Relaxed structures from a DFT study of a Si vacancy near the interface of HfO2 on Si(001)

They can include metastable forms and reference structures, such as a clean host or a free molecule. Learned potentials proposed many of the starting structures, and made any amorphous part.

A periodic cell (H4Hf39O90Si103, charge +4), relaxed in r2SCAN:
236
Lattice="10.8885 0 0 0 10.8885 0 -0.3885 -0.5417 31.6355" pbc="T T T"
O 6.508 9.646 0.054
O 1.309 9.354 0.21
O 1.133 4.153 0.36
Si 7.627 8.445 0.401
Si 0.149 10.491 0.38
Si 5.364 10.779 0.443
Si 2.371 3.111 0.548
Si 10.821 5.223 0.648
Si 5.822 4.998 0.715
Si 2.39 8.227 0.691
Si 7.432 3.198 0.755
Si 1.2 1.335 1.716
Si 9.311 9.522 1.744
Si 6.514 1.383 1.895
Si 6.67 6.832 1.912
Si 3.914 9.539 1.879
Si 3.959 4.144 1.963
Si 9.261 4.058 1.956
Si 1.116 6.773 1.989
Si 7.979 0.017 3.146
Si 2.52 0.027 3.181
Si 10.686 2.631 3.16
Si 5.248 8.157 3.233
Si 10.599 8.179 3.217
Si 5.174 2.687 3.317
Si 2.528 5.452 3.296
Si 8.012 5.511 3.311
Si 1.142 9.529 4.54
Si 3.837 1.325 4.648
Si 9.332 1.319 4.572
Si 1.147 4.019 4.569
Si 6.605 4.083 4.599
Si 3.896 6.812 4.631
Si 6.635 9.53 4.553
Si 9.349 6.827 4.677
Si 5.245 -0.033 5.935
Si 10.668 -0.03 5.94
Si 7.966 2.701 5.925
Si 2.481 8.173 5.935
Si 2.483 2.695 5.976
Si 5.231 5.43 5.973
Si 10.703 5.411 5.95
Si 7.944 8.18 5.964
Si 1.141 1.31 7.312
Si 6.605 1.331 7.294
Si 3.871 4.048 7.319
Si 9.317 4.059 7.294
Si 1.175 6.765 7.312
Si 6.606 6.795 7.312
Si 3.885 9.49 7.292
Si 9.327 9.499 7.321
Si 10.676 2.704 8.641
Si 2.511 -0.045 8.656
Si 7.944 -0.036 8.665
Si 5.23 2.678 8.666
Si 2.525 5.42 8.694
Si 7.95 5.423 8.657
Si 5.212 8.126 8.665
Si 10.67 8.117 8.664
Si 3.861 1.312 10.024
Si 9.329 1.339 9.979
Si 1.152 4.032 10.027
Si 6.556 4.09 10.011
Si 9.329 6.746 10.036
Si 1.192 9.436 10.011
Si 6.574 9.477 10.023
Si 3.899 6.758 10.06
Si 10.688 -0.052 11.29
Si 7.948 2.714 11.293
Si 5.19 -0.062 11.386
Si 2.517 2.694 11.401
Si 10.719 5.412 11.407
Si 2.521 8.08 11.43
Si 7.899 8.067 11.367
Si 5.182 5.379 11.467
Si 6.547 1.418 12.612
Si 9.317 9.472 12.581
Si 1.194 1.263 12.722
Si 9.269 4.099 12.717
Si 1.223 6.682 12.84
Si 6.569 6.718 12.818
Si 3.861 9.447 12.798
Si 3.763 4.055 12.878
Si 7.93 0.01 13.791
Si 10.413 2.433 13.822
Si 10.663 8.144 13.949
Si 5.267 2.728 14.101
Si 2.501 -0.065 14.179
Si 7.945 5.36 14.207
Si 5.177 8.054 14.177
Si 2.403 5.295 14.479
Si 6.659 9.557 15.162
Si 3.997 1.274 15.437
Si 9.174 1.269 15.352
Si 9.457 6.735 15.368
Si 1.105 9.395 15.428
Si 6.573 4.023 15.619
Si 3.91 6.702 15.713
Si 8.111 8.312 16.476
Si 0.442 5.918 16.586
Si 10.332 10.562 16.571
Si 2.042 7.688 16.731
Si 5.554 -0.017 16.766
Si 7.65 2.315 16.822
Si 3.075 2.898 16.872
Si 5.168 5.217 17.156
O 9.188 9.449 17.185
O 6.603 1.125 17.329
O 6.947 7.62 17.316
O 4.062 3.981 17.596
O 4.973 9.888 17.919
O 10.579 0.407 18.005
O 2.112 2.31 17.973
H 8.389 2.834 17.993
O 0.122 5.157 17.951
H 2.085 8.118 18.144
O 5.759 5.737 18.573
Hf 6.006 7.987 19.087
Hf 9.251 10.242 19.323
Hf 1.033 1.395 19.446
O 7.76 8.968 19.368
O 1.711 10.305 19.5
O 3.943 7.891 19.562
O 10.6 2.817 19.742
Hf 3.71 10.015 19.704
O 4.38 1.092 19.848
Hf 10.183 4.841 19.845
O 8.685 6.153 19.762
O 8.116 0.923 19.852
O 6.062 3.034 20.021
Hf 4.049 3.205 20.319
O 10.176 8.747 20.266
O 2.559 4.581 20.465
Hf 6.919 4.954 20.483
O 8.602 3.808 20.648
O 5.544 9.722 20.577
O 10.534 0.388 20.764
Hf 6.291 0.899 20.752
O 6.606 7.104 20.754
O 2.167 2.024 20.994
O 4.891 5.058 21.1
Hf 3.38 6.619 21.145
Hf 8.467 7.868 21.169
Hf 9.251 2.02 21.378
O 0.36 5.282 21.446
Hf 0.894 9.577 21.466
O 1.568 7.645 21.562
O 2.979 10.094 21.612
O 7.707 9.895 21.834
O 7.342 1.949 22.163
O 4.16 2.843 22.286
Hf 1.665 3.834 22.255
O 4.473 7.69 22.308
O 9.168 6.35 22.387
O -0.186 2.838 22.536
O 6.969 4.915 22.518
O 5.285 0.439 22.611
Hf 5.76 9.117 22.747
Hf 3.241 0.853 22.767
O 10.216 8.734 22.8
O 3.072 5.431 22.92
Hf 0.187 6.763 22.966
O 7.477 7.989 23.239
O 1.105 -0.247 23.253
Hf 5.077 4.533 23.263
O 9.269 0.791 23.369
O 2.067 2.275 23.629
Hf 8.673 9.778 23.705
O 0.881 5.045 24.009
Hf 7.884 6.033 24.011
Hf 0.248 1.488 24.08
Hf 6.825 1.509 24.082
O 1.657 7.733 24.326
O 6.739 10.372 24.406
O 3.328 -0.258 24.484
O 6.082 3.283 24.463
O 5.765 6.024 24.497
O 5.019 8.613 24.733
O 9.965 6.673 24.812
Hf 2.645 5.998 24.927
O 3.707 4.243 25.077
O 8.583 4.439 25.195
Hf 1.684 9.575 25.259
O 5.139 1.347 25.531
O 0.296 2.87 25.53
O 8.044 1.525 25.742
Hf 10.543 4.804 25.742
O 8.933 9.63 25.688
O 0.763 0.406 25.787
O 7.681 7.054 25.844
Hf 4.827 10.29 25.877
Hf 5.701 7.271 26.086
Hf 4.409 2.997 26.399
O 1.435 5.649 26.514
O 3.679 6.845 26.467
Hf 9.44 7.776 26.556
Hf 7.807 3.316 26.808
O 0.399 8.7 26.751
O 3.1 9.486 26.773
O 5.941 4.216 26.906
O 6.277 9.225 27.027
Hf 8.053 -0.104 27.28
O 2.537 2.712 27.337
O 9.79 3.385 27.34
Hf 0.51 1.84 27.354
O 9.927 5.993 27.489
O 4.522 0.359 27.909
O 9.859 0.5 27.859
O 7.108 1.727 27.971
Hf 2.319 6.673 28.081
O 6.136 6.758 28.106
O 8.921 8.9 28.203
O 1.464 0.23 28.555
O 7.843 4.347 28.727
O 3.682 5.328 28.675
Hf -0.035 9.725 28.668
O 4.747 2.98 28.792
Hf 3.158 9.94 28.766
Hf 5.873 4.915 28.87
Hf 10.091 4.627 28.994
O 1.696 8.471 29.011
O 0.554 2.99 29.09
Hf 2.531 3.652 29.138
Hf 6.445 8.516 29.127
O 6.986 -0.405 29.177
Hf 5.666 1.187 29.246
O 1.206 5.38 29.174
O 4.488 8.556 29.303
O 7.5 7.416 30.53
O 10.208 10.242 30.511
O 4.478 0.072 30.688
O 2.773 2.51 30.786
O 5.364 4.896 30.809
H 7.286 2.296 30.929
O 9.751 5.128 30.91
H 2.645 7 31.176

A periodic cell (H4Hf39O90Si103, charge -1, net moment 1 μB), relaxed in r2SCAN:
236
Lattice="10.8885 0 0 0 10.8885 0 -0.3885 -0.5417 31.6355" pbc="T T T"
O 1.266 9.308 0.156
O 1.135 4.115 0.277
Si 7.592 8.37 0.389
Si 0.122 10.466 0.39
Si 5.316 10.7 0.415
Si 2.368 3.064 0.539
Si 10.824 5.174 0.64
Si 7.383 3.161 0.745
Si 5.777 4.966 0.716
Si 2.339 8.194 0.698
Si 1.191 1.297 1.678
Si 9.275 9.471 1.694
Si 6.473 1.319 1.852
Si 9.247 4.016 1.917
Si 3.918 4.101 1.938
Si 6.637 6.783 1.901
Si 3.874 9.49 1.874
Si 1.081 6.725 1.98
Si 7.948 -0.041 3.124
Si 10.662 2.583 3.144
Si 2.492 -0.006 3.184
Si 5.215 8.107 3.237
Si 10.564 8.132 3.21
Si 5.152 2.639 3.294
Si 2.514 5.42 3.295
Si 7.986 5.449 3.302
Si 1.093 9.501 4.534
Si 6.595 9.494 4.548
Si 3.806 1.295 4.645
Si 9.287 1.288 4.554
Si 1.107 3.992 4.554
Si 6.561 4.042 4.59
Si 3.84 6.788 4.641
Si 9.311 6.784 4.668
Si 5.213 -0.068 5.949
Si 10.628 -0.061 5.939
Si 7.928 2.663 5.933
Si 2.444 8.146 5.95
Si 2.448 2.67 5.971
Si 5.19 5.389 5.971
Si 10.662 5.37 5.964
Si 7.91 8.137 5.968
Si 1.083 1.31 7.311
Si 6.559 1.307 7.323
Si 3.821 4.026 7.341
Si 9.256 4.03 7.324
Si 1.125 6.74 7.33
Si 6.544 6.768 7.317
Si 3.828 9.479 7.319
Si 9.278 9.475 7.333
Si 7.913 -0.058 8.698
Si 2.462 -0.036 8.662
Si 5.18 2.653 8.705
Si 10.63 2.676 8.675
Si 2.476 5.388 8.72
Si 7.861 5.388 8.687
Si 5.17 8.096 8.688
Si 10.625 8.088 8.686
Si 9.276 1.326 10.036
Si 9.249 6.717 10.043
Si 1.122 9.469 10.009
Si 3.793 1.304 10.078
Si 1.1 4.012 10.071
Si 6.477 4.054 10.096
Si 3.846 6.736 10.097
Si 6.525 9.46 10.05
Si 5.147 -0.081 11.423
Si 10.674 -0.041 11.358
Si 7.937 2.733 11.373
Si 10.612 5.362 11.421
Si 7.849 8.042 11.399
Si 2.48 8.126 11.396
Si 2.429 2.649 11.483
Si 5.067 5.336 11.575
Si 6.503 1.405 12.641
Si 9.257 9.475 12.598
Si 1.11 6.756 12.69
Si 1.058 1.3 12.836
Si 9.34 3.961 12.835
Si 3.824 9.419 12.846
Si 6.534 6.67 12.856
Si 3.605 3.996 13.046
Si 7.91 0.024 13.842
Si 10.645 8.149 13.953
Si 2.503 -0.026 14.185
Si 5.216 2.673 14.176
Si 7.975 5.322 14.197
Si 5.122 7.965 14.229
Si -0.044 2.813 14.279
Si 2.314 4.756 15.122
Si 6.657 9.492 15.148
Si 9.256 1.331 15.23
Si 9.504 6.694 15.379
Si 1.119 9.408 15.411
Si 3.968 1.249 15.59
Si 6.589 3.997 15.625
Si 3.881 6.594 15.81
Si 8.17 8.297 16.419
Si 10.327 -0.275 16.497
Si 0.538 5.87 16.523
Si 5.598 -0.063 16.739
Si 7.714 2.253 16.75
Si 2.033 7.711 16.743
Si 3.068 3.086 16.812
Si 5.236 5.186 17.217
O 9.197 9.485 17.168
O 6.673 1.065 17.314
O 7.058 7.622 17.357
O 4.215 3.919 17.784
H 8.407 2.81 17.94
O 10.621 0.429 17.969
O 0.152 5.182 17.953
O 5.082 9.855 17.981
O 2.204 2.458 18.057
H 2.073 8.213 18.137
O 5.894 5.738 18.618
Hf 6.057 8.007 19.035
Hf 1.071 1.433 19.339
Hf 9.285 10.262 19.259
O 7.781 9.007 19.406
O 1.757 10.349 19.493
O 3.988 7.901 19.574
O 10.635 2.838 19.744
Hf 3.755 10.023 19.67
O 4.387 1.111 19.848
Hf 10.23 4.869 19.784
O 8.737 6.202 19.793
O 8.138 0.923 19.853
O 6.067 3.04 20.062
Hf 4.031 3.235 20.138
O 10.205 8.781 20.238
O 2.566 4.623 20.432
Hf 6.94 4.998 20.445
O 8.614 3.826 20.57
O 5.548 9.772 20.625
O 10.555 0.408 20.732
Hf 6.307 0.963 20.736
O 6.637 7.15 20.763
O 2.163 2.038 20.965
O 4.898 5.093 21.048
Hf 3.403 6.646 21.117
Hf 8.498 7.89 21.151
Hf 9.291 2.054 21.315
O 0.38 5.291 21.433
Hf 0.915 9.62 21.425
O 1.578 7.673 21.545
O 3 10.12 21.601
O 7.707 9.908 21.873
O 7.401 1.978 22.154
O 4.104 2.914 22.2
Hf 1.714 3.832 22.202
O 4.491 7.697 22.314
O 9.186 6.359 22.401
O -0.163 2.847 22.521
O 6.973 4.939 22.496
O 5.316 0.529 22.616
Hf 3.275 0.913 22.695
Hf 5.782 9.137 22.721
O 10.217 8.738 22.779
O 3.079 5.451 22.902
Hf 0.21 6.769 22.939
O 1.099 -0.247 23.243
Hf 5.072 4.542 23.193
O 7.483 7.99 23.256
O 9.278 0.797 23.401
O 2.09 2.284 23.615
Hf 8.688 9.779 23.698
O 0.897 5.06 24.007
Hf 7.888 6.036 23.999
Hf 0.267 1.503 24.051
Hf 6.858 1.514 24.055
O 1.679 7.745 24.311
O 3.356 -0.219 24.449
O 6.039 3.259 24.382
O 6.729 10.383 24.399
O 5.772 6.011 24.493
O 5.025 8.614 24.732
O 9.985 6.678 24.811
Hf 2.658 6.007 24.912
O 3.707 4.252 25.064
O 8.589 4.435 25.202
Hf 1.707 9.6 25.221
O 0.306 2.881 25.512
O 5.181 1.357 25.579
Hf 10.56 4.82 25.734
O 8.899 9.626 25.693
O 0.783 0.426 25.768
O 8.035 1.523 25.761
O 7.698 7.048 25.844
Hf 4.831 10.296 25.861
Hf 5.72 7.273 26.072
Hf 4.419 3.007 26.383
O 1.456 5.67 26.515
O 3.7 6.85 26.457
Hf 9.463 7.784 26.547
O 0.396 8.736 26.697
O 3.098 9.514 26.748
Hf 7.838 3.295 26.83
O 5.974 4.185 26.894
O 6.27 9.212 27.035
Hf 8.049 -0.133 27.3
Hf 0.52 1.838 27.333
O 2.553 2.699 27.328
O 9.818 3.391 27.333
O 9.945 6.002 27.489
O 9.864 0.504 27.842
O 4.542 0.33 27.922
O 7.141 1.702 28.019
Hf 2.384 6.679 28.091
O 6.15 6.733 28.095
O 8.949 8.904 28.2
O 1.473 0.233 28.536
O 3.719 5.29 28.642
O 7.865 4.33 28.727
Hf -0.033 9.731 28.678
O 4.77 2.95 28.778
Hf 3.157 9.946 28.774
Hf 5.895 4.891 28.877
Hf 10.137 4.634 28.997
O 1.674 8.472 28.975
O 0.573 2.986 29.069
Hf 2.55 3.625 29.144
O 6.969 -0.453 29.189
O 1.249 5.376 29.163
O 4.388 8.426 29.202
Hf 6.37 8.476 29.163
Hf 5.679 1.165 29.27
O 7.458 7.347 30.498
O 10.217 10.25 30.499
O 4.418 -0.044 30.619
O 2.766 2.449 30.751
O 5.352 4.859 30.791
H 7.203 2.276 30.897
O 9.775 5.118 30.887
H 2.606 6.968 31.183
O 6.047 9.008 31.578

A periodic cell (H4Hf39O90Si103, charge +2), relaxed in r2SCAN:
236
Lattice="10.8885 0 0 0 10.8885 0 -0.3885 -0.5417 31.6355" pbc="T T T"
O 1.26 9.236 0.16
O 1.18 4.056 0.266
Si 7.617 8.292 0.4
Si 0.145 10.417 0.427
Si 5.331 10.63 0.438
Si 2.404 2.993 0.54
Si 7.41 3.098 0.747
Si 10.872 5.107 0.672
Si 2.349 8.13 0.687
Si 5.795 4.896 0.752
Si 1.233 1.23 1.691
Si 9.298 9.396 1.694
Si 6.511 1.243 1.843
Si 9.286 3.935 1.914
Si 3.945 4.014 1.95
Si 6.671 6.708 1.914
Si 3.892 9.407 1.873
Si 1.127 6.651 1.995
Si 10.696 2.503 3.141
Si 7.975 10.763 3.115
Si 5.239 8.024 3.23
Si 10.589 8.051 3.2
Si 2.522 10.801 3.183
Si 5.182 2.55 3.286
Si 2.55 5.332 3.299
Si 8.022 5.364 3.295
Si 9.324 1.198 4.534
Si 1.146 3.902 4.549
Si 1.12 9.413 4.516
Si 6.624 9.406 4.531
Si 3.844 1.201 4.633
Si 6.595 3.951 4.568
Si 3.876 6.693 4.631
Si 9.345 6.698 4.654
Si 7.963 2.569 5.896
Si 5.224 5.288 5.948
Si 10.7 5.285 5.937
Si 2.469 8.048 5.916
Si 7.936 8.045 5.945
Si 5.246 10.724 5.923
Si 10.655 10.733 5.915
Si 2.481 2.563 5.958
Si 1.118 1.191 7.293
Si 6.605 1.205 7.276
Si 3.855 3.922 7.311
Si 9.306 3.928 7.27
Si 1.151 6.654 7.304
Si 6.576 6.664 7.284
Si 3.862 9.367 7.267
Si 9.306 9.386 7.303
Si 5.231 2.538 8.646
Si 10.653 2.565 8.63
Si 7.929 5.29 8.619
Si 5.192 7.993 8.638
Si 2.496 10.704 8.621
Si 2.493 5.281 8.67
Si 10.65 8.009 8.653
Si 7.935 10.728 8.665
Si 3.855 1.15 9.981
Si 9.307 1.215 9.999
Si 1.114 3.902 10.011
Si 6.572 3.938 9.991
Si 3.857 6.633 10.026
Si 9.274 6.637 9.99
Si 1.16 9.344 10.008
Si 6.548 9.344 10.003
Si 10.696 -0.144 11.326
Si 2.498 2.502 11.321
Si 7.953 2.597 11.333
Si 10.625 5.282 11.343
Si 5.179 5.245 11.382
Si 7.871 7.949 11.359
Si 2.485 7.957 11.397
Si 5.17 10.665 11.379
Si 6.527 1.251 12.601
Si 9.303 9.349 12.574
Si 1.16 1.2 12.75
Si 3.778 3.871 12.721
Si 1.136 6.545 12.745
Si 9.309 3.941 12.751
Si 6.521 6.567 12.78
Si 3.826 9.28 12.804
Si 7.989 -0.068 13.8
Si 5.188 2.555 14.05
Si 0.021 2.802 14.05
Si 10.622 7.978 13.956
Si 2.238 4.95 14.14
Si 2.476 -0.201 14.155
Si 7.885 5.214 14.167
Si 5.095 7.812 14.184
Si 6.632 9.396 15.071
Si 9.337 1.31 15.197
Si 9.278 6.673 15.374
Si 1.054 9.266 15.409
Si 3.922 1.156 15.455
Si 6.514 3.808 15.541
Si 3.711 6.272 15.697
O 10.203 5.8 16.482
Si 8.054 8.304 16.494
Si 10.323 10.565 16.499
Si 5.553 -0.122 16.574
Si 7.707 2.149 16.689
Si 2.031 7.593 16.753
O 6.68 0.929 17.208
Si 5.106 4.78 17.198
O 9.173 9.457 17.192
Si 3.139 2.24 17.367
O 6.99 7.674 17.537
O 1.59 2.607 17.626
Si 0.416 6.057 17.64
O 4.051 3.576 17.844
O 4.907 9.815 17.764
O 10.608 0.453 17.934
H 8.332 2.729 17.905
H 2.554 8.289 17.948
O 5.912 5.218 18.543
O 3.321 1.18 18.674
Hf 6.011 8.389 19.096
Hf 1.106 1.499 19.287
Hf 9.398 10.324 19.295
Hf 3.502 10.046 19.412
O 7.782 9.213 19.512
O 1.502 10.204 19.453
O 3.959 7.991 19.587
O -0.199 2.963 19.79
O 8.288 0.983 19.931
O 8.75 6.294 19.85
O 5.718 2.452 20.082
Hf 10.203 4.926 20.069
O 5.394 10.128 20.247
Hf 3.979 3.389 20.28
Hf 6.961 5.19 20.397
O 10.144 8.838 20.396
O 2.563 4.862 20.507
O 8.535 3.873 20.605
O 6.593 7.232 20.651
O -0.245 0.526 20.754
Hf 6.501 0.828 20.875
O 2.258 2.241 20.868
O 4.961 5.104 21.045
Hf 3.39 6.763 21.17
Hf 8.423 7.997 21.24
Hf 9.358 2.111 21.395
O 2.988 10.383 21.393
Hf 0.92 9.712 21.474
O 0.408 5.38 21.606
O 1.621 7.779 21.607
O 7.536 9.987 21.976
O 7.488 2.006 22.274
O 4.047 3.045 22.315
O 4.529 7.878 22.304
Hf 1.786 3.943 22.357
O 9.211 6.492 22.435
O 6.995 5.084 22.489
O 5.308 0.54 22.645
O -0.108 2.944 22.575
Hf 3.269 0.916 22.805
O 10.259 8.868 22.922
O 3.167 5.6 22.968
Hf 5.717 9.224 23.039
Hf 0.24 6.889 23.06
O 1.255 -0.128 23.243
Hf 5.127 4.645 23.251
O 7.482 8.066 23.307
O 9.41 0.778 23.359
O 2.112 2.341 23.661
Hf 8.69 9.852 23.795
Hf 0.301 1.56 24.113
O 0.977 5.134 24.085
Hf 7.933 6.088 24.062
Hf 6.822 1.605 24.157
O 3.48 -0.279 24.448
O 6.076 3.364 24.427
O 1.727 7.815 24.365
O 6.714 -0.417 24.572
O 5.834 6.083 24.554
O 10.031 6.729 24.865
O 5.063 8.628 24.88
Hf 2.714 6.085 25.021
O 3.743 4.333 25.124
O 8.64 4.505 25.255
Hf 1.752 9.637 25.318
O 5.13 1.442 25.631
O 0.357 2.94 25.559
O 8.933 9.686 25.748
O 0.839 0.482 25.792
O 8.082 1.611 25.753
Hf -0.268 4.876 25.813
O 7.758 7.122 25.884
Hf 4.874 10.362 26.015
Hf 5.791 7.278 26.208
Hf 4.445 3.103 26.479
O 3.754 6.92 26.545
O 1.503 5.76 26.603
Hf 9.519 7.828 26.626
O 0.432 8.799 26.726
O 3.119 9.596 26.814
Hf 7.895 3.348 26.891
O 6.041 4.261 26.944
O 6.296 9.225 27.13
Hf 8.097 -0.113 27.384
Hf 0.568 1.891 27.392
O 2.591 2.757 27.389
O 9.878 3.454 27.376
O 9.98 6.054 27.55
O 9.902 0.566 27.88
O 4.594 0.337 28.006
O 7.169 1.707 28.029
Hf 2.492 6.742 28.217
O 6.215 6.755 28.181
O 9.004 8.966 28.247
O 1.514 0.289 28.577
O 3.793 5.288 28.671
Hf 0.009 9.791 28.745
O 4.841 2.964 28.799
O 7.921 4.329 28.791
Hf 3.18 9.998 28.888
Hf 5.964 4.906 28.961
O 1.684 8.538 29.034
O 0.619 3.028 29.117
Hf 10.205 4.68 29.063
Hf 2.596 3.657 29.219
O 1.318 5.419 29.236
O 4.33 8.359 29.172
O 7.009 -0.438 29.261
Hf 5.747 1.195 29.347
Hf 6.338 8.498 29.264
O 7.467 7.292 30.496
O 10.25 10.277 30.549
O 4.432 -0.117 30.628
O 2.819 2.389 30.754
O 5.339 4.821 30.836
H 7.223 2.234 30.886
O 9.814 5.112 30.943
H 2.615 6.922 31.158
O 6.048 8.928 31.557

A periodic cell (H4Hf39O90Si103, charge +1, net moment 1 μB), relaxed in r2SCAN:
236
Lattice="10.8885 0 0 0 10.8885 0 -0.3885 -0.5417 31.6355" pbc="T T T"
O 1.26 9.3 0.167
O 1.146 4.111 0.284
Si 7.596 8.352 0.419
Si 0.126 10.467 0.419
Si 5.313 10.678 0.429
Si 2.372 3.055 0.568
Si 5.772 4.958 0.745
Si 10.833 5.166 0.657
Si 2.331 8.185 0.718
Si 7.377 3.152 0.767
Si 1.191 1.294 1.71
Si 9.274 9.467 1.715
Si 6.467 1.304 1.865
Si 9.249 4.01 1.931
Si 6.631 6.773 1.93
Si 3.869 9.478 1.895
Si 3.915 4.095 1.968
Si 1.079 6.717 2.007
Si 7.942 -0.051 3.146
Si 2.491 -0.015 3.209
Si 10.658 2.581 3.173
Si 10.56 8.125 3.233
Si 5.147 2.626 3.313
Si 2.512 5.414 3.326
Si 7.984 5.437 3.323
Si 5.21 8.098 3.264
Si 9.279 1.281 4.578
Si 1.104 3.989 4.586
Si 6.556 4.029 4.61
Si 1.088 9.494 4.558
Si 6.591 9.486 4.575
Si 3.802 1.286 4.669
Si 3.837 6.782 4.674
Si 9.305 6.777 4.689
Si 5.208 -0.075 5.973
Si 10.62 -0.07 5.963
Si 2.439 2.655 5.999
Si 7.92 2.655 5.957
Si 5.188 5.374 5.998
Si 10.659 5.375 5.992
Si 2.437 8.142 5.978
Si 7.906 8.127 5.995
Si 1.074 1.294 7.345
Si 6.548 1.3 7.348
Si 9.26 4.021 7.338
Si 6.547 6.751 7.344
Si 3.823 9.475 7.343
Si 3.805 4.017 7.364
Si 1.108 6.756 7.369
Si 9.272 9.468 7.363
Si 2.451 -0.055 8.7
Si 7.904 -0.067 8.72
Si 5.16 2.642 8.727
Si 10.618 2.667 8.703
Si 2.45 5.38 8.736
Si 7.887 5.379 8.708
Si 5.162 8.083 8.7
Si 10.621 8.111 8.747
Si 3.767 1.295 10.109
Si 9.271 1.309 10.064
Si 1.074 4.013 10.103
Si 6.492 4.039 10.083
Si 3.822 6.728 10.094
Si 9.263 6.709 10.09
Si 6.519 9.441 10.06
Si 1.126 9.485 10.104
Si 5.119 -0.118 11.42
Si 7.898 2.687 11.382
Si 7.851 8.041 11.417
Si 10.677 0.017 11.45
Si 2.416 2.676 11.512
Si 5.087 5.336 11.513
Si 10.617 5.362 11.493
Si 2.471 8.079 11.456
Si 6.457 1.355 12.643
Si 9.286 9.453 12.626
Si 9.214 4.002 12.837
Si 1.155 6.7 12.847
Si 6.471 6.688 12.832
Si 3.801 9.409 12.869
Si 1.052 1.418 12.969
Si 3.655 4.051 12.983
Si 7.883 -0.038 13.815
Si 10.608 8.095 14.021
Si 5.157 2.649 14.124
Si 2.442 -0.066 14.193
Si 7.837 5.341 14.196
Si 5.123 7.966 14.266
Si 10.569 2.862 14.415
Si 2.269 5.392 14.552
Si 6.779 9.356 15.17
Si 9.15 1.218 15.289
Si 9.49 6.537 15.376
Si 4.009 1.122 15.482
Si 1.128 9.357 15.465
Si 6.528 3.875 15.586
Si 3.891 6.582 15.878
Si 0.204 4.798 16.006
Si 8.241 8.15 16.534
Si 10.335 10.555 16.514
Si 5.642 -0.156 16.626
Si 7.649 2.179 16.78
Si 2.365 8.021 16.931
Si 5.133 4.833 17.236
O 9.275 9.373 17.229
O 6.599 1.001 17.328
Si 3.249 2.188 17.393
O 7.088 7.582 17.517
O 1.67 2.448 17.575
O 0.014 4.822 17.644
O 4.084 3.588 17.848
H 1.436 7.28 17.837
O 5.023 9.781 17.824
O 10.606 0.453 17.945
H 8.322 2.763 17.963
O 5.948 5.255 18.579
O 3.424 1.148 18.725
Hf 6.057 8.264 19.062
Hf 1.175 1.399 19.258
Hf 9.435 10.252 19.278
Hf 3.555 9.958 19.402
O 1.547 10.143 19.419
O 3.951 7.894 19.495
O 7.798 9.156 19.478
Hf 10.27 4.835 19.622
O -0.106 2.856 19.8
O 8.812 6.247 19.808
O 8.316 0.916 19.871
O 5.755 2.331 20.007
Hf 4.044 3.284 20.285
O 10.194 8.759 20.346
O 5.413 9.953 20.336
O 8.603 3.812 20.357
O 2.6 4.759 20.443
Hf 7.039 5.141 20.39
O -0.221 0.449 20.75
O 6.639 7.174 20.657
Hf 6.541 0.724 20.822
O 2.296 2.166 20.869
O 5.003 5.007 21.031
Hf 3.401 6.661 21.109
Hf 8.489 7.923 21.197
Hf 9.38 2.106 21.278
O 0.334 5.3 21.354
O 2.995 10.318 21.383
Hf 0.94 9.638 21.451
O 1.639 7.688 21.556
O 7.59 9.93 21.936
O 7.513 1.965 22.179
Hf 1.677 3.889 22.197
O 4.53 7.775 22.25
O 4.17 2.899 22.293
O 9.199 6.412 22.41
O 7.039 4.976 22.457
O 5.345 0.469 22.61
O -0.166 2.892 22.56
Hf 3.297 0.886 22.762
O 10.251 8.778 22.849
O 3.15 5.481 22.893
Hf 0.225 6.78 22.937
Hf 5.738 9.147 22.928
O 1.231 -0.217 23.234
Hf 5.148 4.54 23.215
O 7.484 8 23.265
O 9.368 0.727 23.402
O 2.09 2.306 23.555
Hf 8.7 9.775 23.762
O 0.936 5.069 23.965
Hf 7.931 6.03 24.025
Hf 0.304 1.496 24.065
Hf 6.885 1.536 24.076
O 1.722 7.741 24.303
O 3.46 -0.302 24.422
O 6.168 3.303 24.391
O 5.826 6.023 24.5
O 6.729 10.407 24.512
O 10.028 6.67 24.81
O 5.065 8.587 24.799
Hf 2.706 6.006 24.921
O 3.763 4.249 25.072
O 8.633 4.443 25.213
Hf 1.752 9.572 25.261
O 0.367 2.88 25.517
O 5.144 1.403 25.566
O 8.074 1.532 25.749
Hf -0.284 4.809 25.746
O 8.938 9.62 25.721
O 0.844 0.423 25.763
O 7.747 7.058 25.854
Hf 4.887 10.321 25.936
Hf 5.775 7.239 26.145
Hf 4.423 3.028 26.45
O 1.496 5.67 26.508
O 3.736 6.849 26.463
Hf 9.522 7.77 26.576
O 0.447 8.723 26.691
Hf 7.866 3.294 26.835
O 3.137 9.532 26.765
O 6.005 4.198 26.916
O 6.297 9.185 27.074
Hf 8.092 -0.151 27.337
O 9.853 3.385 27.327
Hf 0.555 1.833 27.352
O 2.575 2.701 27.367
O 9.982 5.986 27.492
O 4.59 0.318 27.945
O 9.902 0.499 27.851
O 7.166 1.678 28.01
Hf 2.434 6.676 28.114
O 6.197 6.717 28.141
O 9.007 8.899 28.215
O 1.507 0.233 28.549
O 3.756 5.263 28.634
O 7.903 4.303 28.741
Hf 0.002 9.734 28.729
O 4.814 2.933 28.802
Hf 3.187 9.948 28.818
Hf 5.934 4.87 28.921
Hf 10.161 4.62 29.015
O 1.696 8.475 28.987
O 0.59 2.978 29.086
O 7.008 -0.471 29.214
Hf 2.564 3.624 29.19
O 1.282 5.372 29.166
O 4.378 8.377 29.184
Hf 6.368 8.465 29.221
Hf 5.731 1.157 29.305
O 7.468 7.326 30.526
O 10.237 10.272 30.523
O 4.426 -0.084 30.608
O 2.78 2.434 30.78
O 5.348 4.85 30.815
H 7.184 2.27 30.909
O 9.8 5.116 30.895
H 2.598 6.959 31.201
O 6.04 8.982 31.573
